Relaxed structures from a DFT study of the etch step (*N)2(*NH)SiF + HF(g) → (*N)2SiF2···*NH2 (HF adding across the Si-N back bond (to *NH); biaxially strained by -4%) on β-Si3N4(0001) with 6.0 NH2 and 6.0 NH per nm²

They can include metastable forms, forms that only their symmetry keeps from distorting, and reference structures, such as a clean host or a free molecule. Many lattices were held, and may come from another functional. Learned potentials proposed many of the starting structures, and made any amorphous part.

A slab (2 F, 44 H, 68 N and 45 Si atoms), relaxed in r2SCAN+rVV10 with the first 60 atoms held:
159
Lattice="12.6318 0 0 -6.3159 10.9395 0 0 0 25" pbc="T T F"
H 10.47 0.937 6
H 6.585 1.306 6
H 1.892 1.403 6
H 4.155 4.584 6
H 0.269 4.953 6
H 8.208 5.05 6
H -2.161 8.23 6
H 6.585 8.599 6
H 1.893 8.696 6
H 4.364 1.791 6.36
H -0.631 2.618 6.36
H 8.898 2.885 6.359
H -1.951 5.438 6.36
H 5.685 6.264 6.36
H 2.582 6.531 6.359
H 4.364 9.084 6.36
H -0.631 9.911 6.36
H -3.734 10.178 6.359
N 8.421 0 7.197
Si 10.067 0.204 7.197
Si 7.422 1.323 7.197
Si 1.459 2.119 7.197
N -0.195 2.296 7.197
N 4.425 2.329 7.197
N 8.402 2.667 7.197
N 2.105 3.647 7.197
Si 3.751 3.85 7.197
Si 1.106 4.97 7.197
Si 7.775 5.766 7.197
N 6.121 5.943 7.197
N -1.891 5.976 7.197
N 2.086 6.314 7.197
N -4.211 7.293 7.197
Si -2.565 7.497 7.197
Si 7.422 8.616 7.197
Si 1.459 9.412 7.197
N -0.195 9.589 7.197
N 4.425 9.622 7.197
N -4.229 9.96 7.197
N 4.211 0 8.649
N 10.545 0.979 8.649
N 1.891 1.317 8.649
N 6.511 1.35 8.649
Si 4.857 1.527 8.649
Si -1.106 2.323 8.649
Si 8.881 3.443 8.649
N -2.105 3.647 8.649
N 4.229 4.626 8.649
N 0.195 4.997 8.649
N 8.207 4.964 8.649
Si -1.459 5.174 8.649
Si 5.21 5.97 8.649
Si 2.565 7.089 8.649
N 4.211 7.293 8.649
N -2.086 8.272 8.649
N 1.891 8.61 8.649
N 6.511 8.643 8.649
Si 4.857 8.82 8.649
Si -1.106 9.616 8.649
Si -3.751 10.735 8.649
N 8.42 0.002 10.139
Si 10.089 0.219 10.135
Si 7.399 1.339 10.133
Si 1.46 2.099 10.115
N -0.226 2.28 10.124
N 4.449 2.311 10.118
N 8.41 2.701 10.12
N 2.104 3.652 10.139
Si 3.774 3.868 10.133
Si 1.081 4.989 10.134
Si 7.775 5.736 10.134
N 6.089 5.926 10.119
N -1.864 5.953 10.12
N 2.09 6.35 10.12
N 8.421 7.29 10.137
Si -2.543 7.509 10.133
Si 7.397 8.625 10.134
Si 1.459 9.387 10.134
N -0.226 9.577 10.118
N 4.451 9.604 10.119
N -4.229 9.992 10.119
N 10.53 0.946 11.624
N 1.891 1.347 11.591
N 6.54 1.362 11.619
Si 4.859 1.552 11.601
Si -1.084 2.293 11.616
Si 8.859 3.433 11.61
N 4.219 4.594 11.623
N 0.228 5.006 11.623
N 8.188 4.987 11.62
Si -1.454 5.202 11.611
Si 5.232 5.953 11.608
Si 2.539 7.087 11.607
N -2.101 8.242 11.618
N 1.867 8.638 11.62
N 6.544 8.648 11.619
Si 4.864 8.853 11.608
Si -1.084 9.594 11.606
Si -3.778 10.716 11.607
N -2.096 3.642 11.716
N 4.211 7.296 11.699
N -2.106 10.936 11.705
Si 1.503 2.12 13.05
N 4.419 2.355 13.032
N 8.371 2.672 13.044
N 6.132 5.912 13.046
N -1.87 6.009 13.044
N 2.051 6.33 13.045
N -0.183 9.554 13.042
N 4.45 9.656 13.043
N -4.287 9.983 13.048
Si 10.089 0.256 13.147
Si 7.364 1.322 13.134
N -0.166 2.225 13.059
Si 3.782 3.913 13.145
Si 1.038 4.989 13.145
Si 7.808 5.72 13.137
Si -2.542 7.556 13.139
Si 7.354 8.62 13.144
Si 1.491 9.361 13.143
N 8.414 0 13.316
N 2.103 3.666 13.313
N -4.214 7.299 13.313
H 9.131 2.675 13.723
H -2.239 5.349 13.726
H 2.799 6.354 13.736
H 5.754 6.576 13.722
H -0.591 10.175 13.735
H 4.244 1.698 13.781
H -0.563 2.856 13.754
H 4.144 8.993 13.751
H -3.574 10.04 13.771
F 2.023 1.311 14.376
N 10.465 1.14 14.586
N 6.401 1.257 14.58
N 4.173 4.765 14.593
N 0.09 4.867 14.582
N 8.371 4.942 14.577
N -2.144 8.428 14.583
N 6.395 8.51 14.583
N 2.042 8.588 14.588
H 8.028 4.028 14.829
H 5.135 4.944 14.837
H 11.415 1.158 14.928
H 5.902 2.087 14.868
H -0.533 5.61 14.855
H 1.685 7.686 14.861
H -1.178 8.54 14.85
H 5.9 9.34 14.877
H 9.844 0.878 15.343
H 1.049 0.595 15.445
H 6.916 0.864 15.358
H 0.587 4.472 15.369
H 3.623 4.473 15.39
H 8.414 5.562 15.375
H -2.719 8.16 15.372
H 6.961 8.175 15.355
H 2.138 9.214 15.376
F 0.428 0.327 16.102

A slab (2 F, 44 H, 68 N and 45 Si atoms), relaxed in r2SCAN+rVV10 with the first 60 atoms held:
159
Lattice="12.6318 0 0 -6.3159 10.9395 0 0 0 25" pbc="T T F"
H 10.47 0.937 6
H 6.585 1.306 6
H 1.892 1.403 6
H 4.155 4.584 6
H 0.269 4.953 6
H 8.208 5.05 6
H -2.161 8.23 6
H 6.585 8.599 6
H 1.893 8.696 6
H 4.364 1.791 6.36
H -0.631 2.618 6.36
H 8.898 2.885 6.359
H -1.951 5.438 6.36
H 5.685 6.264 6.36
H 2.582 6.531 6.359
H 4.364 9.084 6.36
H -0.631 9.911 6.36
H -3.734 10.178 6.359
N 8.421 0 7.197
Si 10.067 0.204 7.197
Si 7.422 1.323 7.197
Si 1.459 2.119 7.197
N -0.195 2.296 7.197
N 4.425 2.329 7.197
N 8.402 2.667 7.197
N 2.105 3.647 7.197
Si 3.751 3.85 7.197
Si 1.106 4.97 7.197
Si 7.775 5.766 7.197
N 6.121 5.943 7.197
N -1.891 5.976 7.197
N 2.086 6.314 7.197
N -4.211 7.293 7.197
Si -2.565 7.497 7.197
Si 7.422 8.616 7.197
Si 1.459 9.412 7.197
N -0.195 9.589 7.197
N 4.425 9.622 7.197
N -4.229 9.96 7.197
N 4.211 0 8.649
N 10.545 0.979 8.649
N 1.891 1.317 8.649
N 6.511 1.35 8.649
Si 4.857 1.527 8.649
Si -1.106 2.323 8.649
Si 8.881 3.443 8.649
N -2.105 3.647 8.649
N 4.229 4.626 8.649
N 0.195 4.997 8.649
N 8.207 4.964 8.649
Si -1.459 5.174 8.649
Si 5.21 5.97 8.649
Si 2.565 7.089 8.649
N 4.211 7.293 8.649
N -2.086 8.272 8.649
N 1.891 8.61 8.649
N 6.511 8.643 8.649
Si 4.857 8.82 8.649
Si -1.106 9.616 8.649
Si -3.751 10.735 8.649
N 8.421 0.003 10.143
Si 10.091 0.218 10.136
Si 7.399 1.339 10.134
Si 1.46 2.1 10.114
N -0.226 2.281 10.122
N 4.45 2.311 10.118
N 8.409 2.702 10.121
N 2.104 3.652 10.139
Si 3.774 3.867 10.134
Si 1.08 4.989 10.136
Si 7.774 5.737 10.134
N 6.089 5.926 10.12
N -1.863 5.955 10.12
N 2.089 6.351 10.12
N 8.421 7.291 10.139
Si -2.543 7.51 10.133
Si 7.396 8.625 10.134
Si 1.461 9.387 10.134
N -0.225 9.577 10.118
N 4.451 9.603 10.118
N -4.228 9.991 10.117
N 10.537 0.944 11.626
N 1.89 1.345 11.588
N 6.542 1.362 11.622
Si 4.862 1.552 11.602
Si -1.085 2.298 11.613
Si 8.858 3.436 11.61
N 4.218 4.592 11.625
N 0.229 5.007 11.625
N 8.185 4.989 11.622
Si -1.452 5.205 11.611
Si 5.23 5.951 11.609
Si 2.536 7.086 11.608
N -2.101 8.244 11.618
N 1.869 8.64 11.621
N 6.542 8.646 11.618
Si 4.862 8.849 11.607
Si -1.083 9.595 11.605
Si -3.775 10.715 11.604
N -2.098 3.645 11.713
N 4.209 7.293 11.7
N -2.104 10.938 11.701
Si 1.502 2.117 13.044
N 4.417 2.354 13.032
N 8.374 2.672 13.044
N 6.131 5.91 13.047
N -1.878 6.013 13.039
N 2.048 6.329 13.046
N -0.179 9.561 13.04
N 4.443 9.649 13.042
N -4.286 9.981 13.04
Si 10.097 0.256 13.15
Si 7.368 1.322 13.136
N -0.167 2.243 13.054
Si 3.779 3.912 13.148
Si 7.807 5.722 13.139
Si -2.546 7.56 13.139
Si 7.354 8.624 13.143
Si 1.493 9.363 13.143
Si 1.036 4.988 13.154
N 8.421 0.001 13.328
N 2.101 3.661 13.314
N 8.414 7.302 13.32
H 9.136 2.671 13.721
H -0.542 2.91 13.729
H -2.245 5.353 13.723
H 2.794 6.357 13.738
H 5.75 6.571 13.723
H 4.103 8.986 13.735
H -0.592 10.177 13.735
H 4.251 1.696 13.783
H -3.6 10.073 13.783
F 1.996 1.3 14.38
N 10.481 1.137 14.585
N 6.4 1.261 14.579
N 4.17 4.764 14.594
N 0.095 4.873 14.583
N 8.373 4.942 14.578
N -2.138 8.43 14.581
N 6.393 8.516 14.581
N 2.042 8.582 14.586
H 8.031 4.027 14.823
H 5.128 4.944 14.848
H 1.674 7.681 14.849
H -1.168 8.528 14.84
H 5.833 9.314 14.845
H 11.427 1.311 14.886
H 5.904 2.094 14.862
H -0.563 5.578 14.867
H 6.916 0.874 15.36
H 9.889 0.897 15.369
H 0.47 4.334 15.351
H 3.6 4.503 15.388
H 8.393 5.562 15.378
H -2.705 8.154 15.372
H 6.938 8.186 15.368
H 2.107 9.208 15.379
H 1.185 1.821 15.686
F 0.599 2.215 16.311

A slab (2 F, 44 H, 68 N and 45 Si atoms), relaxed in r2SCAN+rVV10 with the first 60 atoms held:
159
Lattice="12.6318 0 0 -6.3159 10.9395 0 0 0 25" pbc="T T F"
H 10.47 0.937 6
H 6.585 1.306 6
H 1.892 1.403 6
H 4.155 4.584 6
H 0.269 4.953 6
H 8.208 5.05 6
H -2.161 8.23 6
H 6.585 8.599 6
H 1.893 8.696 6
H 4.364 1.791 6.36
H -0.631 2.618 6.36
H 8.898 2.885 6.359
H -1.951 5.438 6.36
H 5.685 6.264 6.36
H 2.582 6.531 6.359
H 4.364 9.084 6.36
H -0.631 9.911 6.36
H -3.734 10.178 6.359
N 8.421 0 7.197
Si 10.067 0.204 7.197
Si 7.422 1.323 7.197
Si 1.459 2.119 7.197
N -0.195 2.296 7.197
N 4.425 2.329 7.197
N 8.402 2.667 7.197
N 2.105 3.647 7.197
Si 3.751 3.85 7.197
Si 1.106 4.97 7.197
Si 7.775 5.766 7.197
N 6.121 5.943 7.197
N -1.891 5.976 7.197
N 2.086 6.314 7.197
N -4.211 7.293 7.197
Si -2.565 7.497 7.197
Si 7.422 8.616 7.197
Si 1.459 9.412 7.197
N -0.195 9.589 7.197
N 4.425 9.622 7.197
N -4.229 9.96 7.197
N 4.211 0 8.649
N 10.545 0.979 8.649
N 1.891 1.317 8.649
N 6.511 1.35 8.649
Si 4.857 1.527 8.649
Si -1.106 2.323 8.649
Si 8.881 3.443 8.649
N -2.105 3.647 8.649
N 4.229 4.626 8.649
N 0.195 4.997 8.649
N 8.207 4.964 8.649
Si -1.459 5.174 8.649
Si 5.21 5.97 8.649
Si 2.565 7.089 8.649
N 4.211 7.293 8.649
N -2.086 8.272 8.649
N 1.891 8.61 8.649
N 6.511 8.643 8.649
Si 4.857 8.82 8.649
Si -1.106 9.616 8.649
Si -3.751 10.735 8.649
N 8.421 0.002 10.143
Si 10.09 0.218 10.134
Si 7.399 1.339 10.134
Si 1.46 2.1 10.115
N -0.226 2.282 10.122
N 4.45 2.311 10.118
N 8.408 2.703 10.121
N 2.104 3.652 10.139
Si 3.775 3.867 10.134
Si 1.08 4.989 10.135
Si 7.775 5.737 10.134
N 6.09 5.927 10.119
N -1.865 5.955 10.119
N 2.089 6.351 10.121
N 8.421 7.291 10.14
Si -2.543 7.51 10.134
Si 7.396 8.626 10.134
Si 1.46 9.386 10.134
N -0.225 9.576 10.118
N 4.452 9.603 10.118
N -4.227 9.99 10.118
N 10.536 0.944 11.625
N 1.886 1.342 11.59
N 6.543 1.362 11.622
Si 4.861 1.551 11.601
Si -1.087 2.299 11.611
Si 8.856 3.437 11.61
N 4.224 4.59 11.623
N 0.227 5.011 11.623
N 8.184 4.99 11.623
Si -1.454 5.206 11.611
Si 5.232 5.951 11.609
Si 2.539 7.086 11.608
N -2.099 8.242 11.62
N 1.867 8.638 11.622
N 6.544 8.651 11.62
Si 4.864 8.849 11.606
Si -1.084 9.593 11.605
Si -3.775 10.716 11.605
N -2.1 3.646 11.71
N 4.211 7.293 11.697
N -2.104 10.936 11.7
Si 1.496 2.116 13.047
N 4.418 2.351 13.031
N 8.375 2.671 13.044
N 6.13 5.915 13.048
N -1.874 6.008 13.044
N 2.056 6.328 13.047
N -0.181 9.561 13.041
N 4.439 9.646 13.041
N -4.285 9.987 13.045
Si 10.091 0.253 13.143
Si 7.366 1.323 13.138
N -0.171 2.251 13.052
Si 3.783 3.911 13.146
Si 1.041 4.987 13.145
Si 7.806 5.725 13.14
Si -2.543 7.557 13.142
Si 7.357 8.626 13.145
Si 1.491 9.362 13.144
N 8.417 0.001 13.33
N 2.104 3.661 13.295
N -4.215 7.303 13.322
H 9.134 2.678 13.724
H -0.535 2.929 13.723
H -2.242 5.349 13.729
H 2.81 6.334 13.732
H 5.748 6.572 13.727
H 4.089 8.983 13.73
H -0.592 10.181 13.735
H 4.256 1.692 13.782
H -3.595 10.074 13.786
F 1.979 1.329 14.403
N 10.492 1.134 14.578
N 6.399 1.261 14.581
N 4.16 4.757 14.597
N 0.1 4.852 14.584
N 8.371 4.941 14.578
N -2.134 8.426 14.584
N 6.396 8.524 14.583
N 2.043 8.583 14.586
H 11.457 1.27 14.837
H 8.016 4.029 14.82
H 5.119 4.939 14.849
H 1.694 7.672 14.84
H -1.163 8.525 14.84
H 5.826 9.32 14.829
H 5.898 2.091 14.867
H -0.526 5.592 14.858
H 6.917 0.876 15.361
H 9.929 0.864 15.374
H 3.605 4.448 15.388
H 0.625 4.481 15.369
H 8.383 5.56 15.378
H -2.695 8.141 15.376
H 6.952 8.225 15.375
H 2.091 9.204 15.383
H 2.093 2.381 15.692
F 2.118 2.996 16.405

A slab (2 F, 44 H, 68 N and 45 Si atoms), relaxed in r2SCAN+rVV10 with the first 60 atoms held:
159
Lattice="12.6318 0 0 -6.3159 10.9395 0 0 0 25" pbc="T T F"
H 10.47 0.937 6
H 6.585 1.306 6
H 1.892 1.403 6
H 4.155 4.584 6
H 0.269 4.953 6
H 8.208 5.05 6
H -2.161 8.23 6
H 6.585 8.599 6
H 1.893 8.696 6
H 4.364 1.791 6.36
H -0.631 2.618 6.36
H 8.898 2.885 6.359
H -1.951 5.438 6.36
H 5.685 6.264 6.36
H 2.582 6.531 6.359
H 4.364 9.084 6.36
H -0.631 9.911 6.36
H -3.734 10.178 6.359
N 8.421 0 7.197
Si 10.067 0.204 7.197
Si 7.422 1.323 7.197
Si 1.459 2.119 7.197
N -0.195 2.296 7.197
N 4.425 2.329 7.197
N 8.402 2.667 7.197
N 2.105 3.647 7.197
Si 3.751 3.85 7.197
Si 1.106 4.97 7.197
Si 7.775 5.766 7.197
N 6.121 5.943 7.197
N -1.891 5.976 7.197
N 2.086 6.314 7.197
N -4.211 7.293 7.197
Si -2.565 7.497 7.197
Si 7.422 8.616 7.197
Si 1.459 9.412 7.197
N -0.195 9.589 7.197
N 4.425 9.622 7.197
N -4.229 9.96 7.197
N 4.211 0 8.649
N 10.545 0.979 8.649
N 1.891 1.317 8.649
N 6.511 1.35 8.649
Si 4.857 1.527 8.649
Si -1.106 2.323 8.649
Si 8.881 3.443 8.649
N -2.105 3.647 8.649
N 4.229 4.626 8.649
N 0.195 4.997 8.649
N 8.207 4.964 8.649
Si -1.459 5.174 8.649
Si 5.21 5.97 8.649
Si 2.565 7.089 8.649
N 4.211 7.293 8.649
N -2.086 8.272 8.649
N 1.891 8.61 8.649
N 6.511 8.643 8.649
Si 4.857 8.82 8.649
Si -1.106 9.616 8.649
Si -3.751 10.735 8.649
Si 10.091 0.209 10.126
Si 7.408 1.317 10.123
N -0.214 2.281 10.101
N 4.469 2.327 10.115
N 8.411 2.69 10.116
N 2.107 3.634 10.126
Si 3.769 3.873 10.129
Si 1.085 4.965 10.129
Si 7.772 5.745 10.129
N 6.088 5.935 10.117
N -1.845 5.965 10.126
N 2.068 6.348 10.121
N -4.207 7.294 10.133
Si -2.54 7.517 10.137
Si 7.401 8.632 10.134
Si 1.452 9.374 10.137
N -0.231 9.575 10.123
N 4.461 9.604 10.12
N -4.23 10.004 10.132
N 2.115 10.923 10.13
Si 1.48 2.074 10.171
Si -1.12 2.327 11.52
N 10.534 0.954 11.619
N 6.563 1.292 11.599
Si 4.893 1.581 11.596
Si 8.836 3.435 11.602
N 4.158 4.656 11.594
N 0.231 4.915 11.623
N 8.18 4.989 11.612
Si -1.441 5.212 11.613
Si 5.218 5.97 11.597
Si 2.52 7.065 11.618
N -2.118 8.265 11.62
N 1.853 8.623 11.628
N 6.533 8.613 11.61
Si 4.861 8.85 11.606
Si -1.098 9.619 11.611
Si -3.785 10.741 11.633
N 4.209 0.032 11.72
N 1.867 1.355 11.681
N 10.516 3.658 11.713
N 4.19 7.307 11.719
N -0.169 2.186 12.989
N 4.699 2.522 12.995
N 8.353 2.66 13.028
N 6.121 5.902 13.032
N -1.856 6.026 13.039
N 2.018 6.284 13.048
N 4.468 9.681 13.038
N -4.347 9.977 13.05
Si 10.047 0.253 13.131
Si 7.343 1.314 13.133
Si 3.814 3.943 13.127
Si 1.068 4.892 13.139
Si 7.794 5.712 13.129
Si -2.548 7.568 13.142
Si 7.339 8.594 13.137
Si 1.469 9.344 13.144
N -0.201 9.542 13.053
H -0.414 1.258 13.325
N 2.149 3.59 13.348
N 8.413 7.285 13.312
N 2.079 10.925 13.318
Si 1.651 1.965 13.37
H 4.493 1.872 13.743
H 9.087 2.718 13.73
H -0.546 2.836 13.695
H -2.233 5.366 13.718
H 2.772 6.313 13.735
H 5.73 6.544 13.72
H 4.149 9.016 13.741
H -0.619 10.153 13.75
H -3.709 10.127 13.823
F 2.917 1.152 14.057
N 0.054 4.701 14.525
N 10.457 1.141 14.574
N 6.441 1.226 14.61
N 4.146 4.825 14.583
N 8.358 4.922 14.567
N -2.16 8.419 14.592
N 6.375 8.473 14.577
N 2.048 8.568 14.575
H 7.964 4.03 14.824
H -0.569 5.435 14.819
H 1.7 7.66 14.84
F 0.932 1.661 14.9
H 5.102 4.975 14.866
H -1.201 8.528 14.88
H 5.859 9.291 14.867
H 11.376 1.211 14.994
H 5.943 2.023 14.974
H 6.909 0.714 15.346
H 9.768 0.986 15.299
H 0.504 4.233 15.3
H 3.571 4.511 15.354
H 8.392 5.551 15.359
H 6.924 8.119 15.351
H -2.767 8.201 15.371
H 2.136 9.186 15.371

A slab (2 F, 44 H, 68 N and 45 Si atoms), relaxed in r2SCAN+rVV10 with the first 60 atoms held:
159
Lattice="12.6318 0 0 -6.3159 10.9395 0 0 0 25" pbc="T T F"
H 10.47 0.937 6
H 6.585 1.306 6
H 1.892 1.403 6
H 4.155 4.584 6
H 0.269 4.953 6
H 8.208 5.05 6
H -2.161 8.23 6
H 6.585 8.599 6
H 1.892 8.696 6
H 4.364 1.791 6.36
H -0.631 2.618 6.36
H 8.898 2.885 6.359
H -1.951 5.438 6.36
H 5.685 6.264 6.36
H 2.582 6.531 6.359
H 4.364 9.084 6.36
H -0.631 9.91 6.36
H -3.734 10.178 6.359
N 8.421 0 7.197
Si 10.067 0.204 7.197
Si 7.422 1.323 7.197
Si 1.459 2.119 7.197
N -0.195 2.296 7.197
N 4.425 2.329 7.197
N 8.402 2.668 7.197
N 2.105 3.646 7.197
Si 3.751 3.85 7.197
Si 1.106 4.97 7.197
Si 7.775 5.766 7.197
N 6.121 5.943 7.197
N -1.891 5.976 7.197
N 2.086 6.314 7.197
N -4.211 7.293 7.197
Si -2.565 7.497 7.197
Si 7.422 8.616 7.197
Si 1.459 9.412 7.197
N -0.195 9.589 7.197
N 4.425 9.622 7.197
N -4.23 9.96 7.197
N 4.211 0 8.649
N 10.545 0.979 8.649
N 1.891 1.317 8.649
N 6.511 1.35 8.649
Si 4.857 1.527 8.649
Si -1.106 2.323 8.649
Si 8.881 3.442 8.649
N -2.105 3.647 8.649
N 4.23 4.626 8.649
N 0.195 4.997 8.649
N 8.207 4.964 8.649
Si -1.459 5.174 8.649
Si 5.21 5.97 8.649
Si 2.565 7.089 8.649
N 4.211 7.293 8.649
N -2.086 8.272 8.649
N 1.891 8.61 8.649
N 6.511 8.643 8.649
Si 4.857 8.82 8.649
Si -1.106 9.616 8.649
Si -3.751 10.735 8.649
Si 10.104 0.211 10.135
Si 7.409 1.312 10.123
N -0.221 2.29 10.103
N 4.468 2.324 10.118
N 8.408 2.686 10.113
N 2.103 3.628 10.135
Si 3.766 3.869 10.13
Si 1.086 4.964 10.129
Si 7.771 5.745 10.128
N 6.087 5.925 10.117
N -1.844 5.972 10.119
N 2.076 6.341 10.115
N -4.208 7.294 10.135
Si -2.541 7.521 10.136
Si 7.404 8.635 10.134
Si 1.453 9.376 10.137
N -0.231 9.582 10.123
N 4.465 9.602 10.12
N -4.226 10.005 10.134
N 2.125 10.924 10.137
Si 1.466 2.069 10.175
Si -1.116 2.333 11.535
N 10.569 0.937 11.639
N 6.569 1.297 11.603
Si 4.899 1.582 11.6
Si 8.84 3.439 11.585
N 4.159 4.636 11.604
N 0.239 4.952 11.629
N 8.172 4.987 11.614
Si -1.439 5.217 11.601
Si 5.215 5.952 11.596
Si 2.531 7.067 11.603
N -2.113 8.261 11.623
N 1.848 8.615 11.623
N 6.543 8.617 11.615
Si 4.871 8.836 11.598
Si -1.103 9.624 11.611
Si -3.794 10.745 11.64
N 4.203 0.039 11.718
N 1.81 1.339 11.694
N 10.511 3.669 11.668
N 4.2 7.296 11.691
N -0.211 2.369 13.023
N 4.692 2.503 13.01
N 8.386 2.643 13.011
N 6.114 5.898 13.036
N -1.873 6.016 13.031
N 2.063 6.292 13.043
N 4.453 9.624 13.041
Si 10.066 0.203 13.138
Si 7.363 1.309 13.132
Si 3.798 3.919 13.137
Si 1.099 4.92 13.133
Si 7.786 5.713 13.126
Si -2.55 7.565 13.143
Si 7.343 8.592 13.144
Si 1.467 9.342 13.138
N -0.203 9.551 13.05
N -4.32 9.955 13.054
N 8.413 7.277 13.325
N 2.09 10.918 13.292
Si 1.571 1.95 13.377
N 2.128 3.578 13.366
H -0.408 3.245 13.544
H -0.762 1.74 13.636
H 4.448 1.843 13.738
H -2.223 5.353 13.716
H 2.821 6.318 13.724
H 5.731 6.553 13.717
H 4.082 8.954 13.712
H -0.61 10.167 13.749
H 8.955 2.946 13.789
H -3.693 10.128 13.83
F 2.876 1.166 14.053
N 0.081 4.806 14.533
N 10.633 0.918 14.602
N 6.482 1.238 14.618
N 4.14 4.81 14.588
N 8.317 4.89 14.573
N -2.145 8.397 14.597
N 6.378 8.455 14.581
N 2.043 8.572 14.573
H -0.521 5.571 14.79
F 0.866 1.546 14.875
H 7.766 4.094 14.868
H 5.097 4.971 14.86
H 1.705 7.665 14.851
H -1.186 8.53 14.874
H 5.796 9.233 14.85
H 5.931 2.009 14.96
H 11.506 0.678 15.053
H 10.109 1.592 15.137
H 0.53 4.371 15.329
H 8.402 5.546 15.341
H 6.968 0.757 15.362
H 3.576 4.493 15.367
H 6.936 8.144 15.367
H -2.749 8.196 15.382
H 2.163 9.199 15.357
